Relaxed structures: NiAl(110) on LaScO3(001) (orthorhombic perovskite structure)

The metal film is strained to fit the substrate, and the learned potential PET-MAD placed it. DFT then relaxed the substrate's upper half and the film's two nearest planes, with the rest of the film rigid.

The substrate's slab alone (8 La, 24 O and 8 Sc atoms), relaxed in r2SCAN+rVV10:
40
Lattice="5.7757 0 0 0 8.0714 0 0 0 29.2977" pbc="T T F"
O 3.713 4.114 5.5
O 3.713 8.003 5.502
O 0.271 2.022 5.806
La 2.684 2.023 6.149
La 2.697 6.058 6.321
Sc 5.529 0.083 6.372
Sc 5.529 3.96 6.371
O 0.149 6.058 6.53
O 1.63 0.295 7.516
O 1.631 3.757 7.514
O 4.667 0.357 8.128
O 4.666 3.684 8.126
O 3.124 6.056 8.607
La 0.253 2.021 9.157
Sc 2.877 4.042 9.165
La 5.584 6.056 9.18
Sc 2.877 8.07 9.166
O 2.703 2.02 9.693
O 1.18 4.453 10.339
O 1.18 7.654 10.339
O 4.067 4.491 10.853
O 4.066 7.62 10.854
O 5.586 2.02 11.495
Sc 5.747 4.051 12.015
La 2.669 6.056 11.99
Sc 5.747 8.061 12.014
La 3.152 2.022 12.088
O 0.215 6.056 12.576
O 1.75 0.352 13.071
O 1.752 3.692 13.07
O 4.536 0.374 13.685
O 4.538 3.67 13.688
O 3.103 6.057 14.6
Sc 2.695 0.055 14.797
Sc 2.695 3.988 14.799
La 0.147 2.017 14.898
La 5.623 6.055 14.882
O 2.797 2.021 15.249
O 0.873 4.171 15.692
O 0.867 7.948 15.689

The substrate's slab alone (8 La, 24 O and 8 Sc atoms), relaxed in r2SCAN+rVV10:
40
Lattice="5.7757 0 0 0 8.0714 0 0 0 29.2977" pbc="T T F"
O 3.713 4.114 5.5
O 3.713 8.003 5.502
O 0.271 2.022 5.806
La 2.684 2.023 6.149
La 2.697 6.058 6.321
Sc 5.529 0.083 6.372
Sc 5.529 3.96 6.371
O 0.149 6.058 6.53
O 1.63 0.295 7.516
O 1.631 3.757 7.514
O 4.667 0.357 8.128
O 4.666 3.684 8.126
O 3.124 6.056 8.607
La 0.253 2.021 9.157
Sc 2.877 4.042 9.165
La 5.584 6.056 9.18
Sc 2.877 8.07 9.166
O 2.703 2.02 9.693
O 1.18 4.453 10.339
O 1.18 7.654 10.339
O 4.077 4.5 10.844
O 4.076 7.611 10.845
O 5.571 2.019 11.5
Sc 5.756 4.046 12.024
La 2.694 6.055 12.012
Sc 5.756 8.064 12.024
La 3.129 2.02 12.051
O 0.239 6.055 12.599
O 1.762 0.365 13.073
O 1.761 3.674 13.074
O 4.498 0.292 13.664
O 4.497 3.746 13.662
O 3.03 6.055 14.688
Sc 2.63 0.08 14.827
Sc 2.63 3.959 14.827
La 5.578 6.056 14.879
La 5.567 2.019 15.023
O 3.154 2.02 15.383
O 0.811 4.107 15.689
O 0.812 8.003 15.69

The strained film alone (16 Al and 16 Ni atoms), relaxed in r2SCAN+rVV10:
32
Lattice="5.7757 0 0 0 8.0714 0 0 0 29.2977" pbc="T T F"
Al 2.234 0.161 17.577
Al 5.122 0.161 17.577
Al 2.234 4.197 17.577
Al 5.122 4.197 17.577
Ni 0.79 2.179 17.764
Ni 3.678 2.179 17.764
Ni 0.79 6.214 17.764
Ni 3.678 6.214 17.764
Ni 0.791 0.16 19.687
Ni 3.679 0.16 19.687
Al 2.235 2.178 19.657
Al 5.122 2.178 19.657
Ni 0.791 4.196 19.687
Ni 3.679 4.196 19.687
Al 2.235 6.213 19.657
Al 5.122 6.213 19.657
Al 2.235 0.16 21.665
Al 5.123 0.16 21.665
Ni 0.791 2.178 21.665
Ni 3.679 2.178 21.665
Al 2.235 4.195 21.665
Al 5.123 4.195 21.665
Ni 0.791 6.213 21.665
Ni 3.679 6.213 21.665
Ni 0.791 0.16 23.686
Ni 3.679 0.16 23.686
Al 2.235 2.178 23.686
Al 5.123 2.178 23.686
Ni 0.791 4.195 23.686
Ni 3.679 4.195 23.686
Al 2.235 6.213 23.686
Al 5.123 6.213 23.686
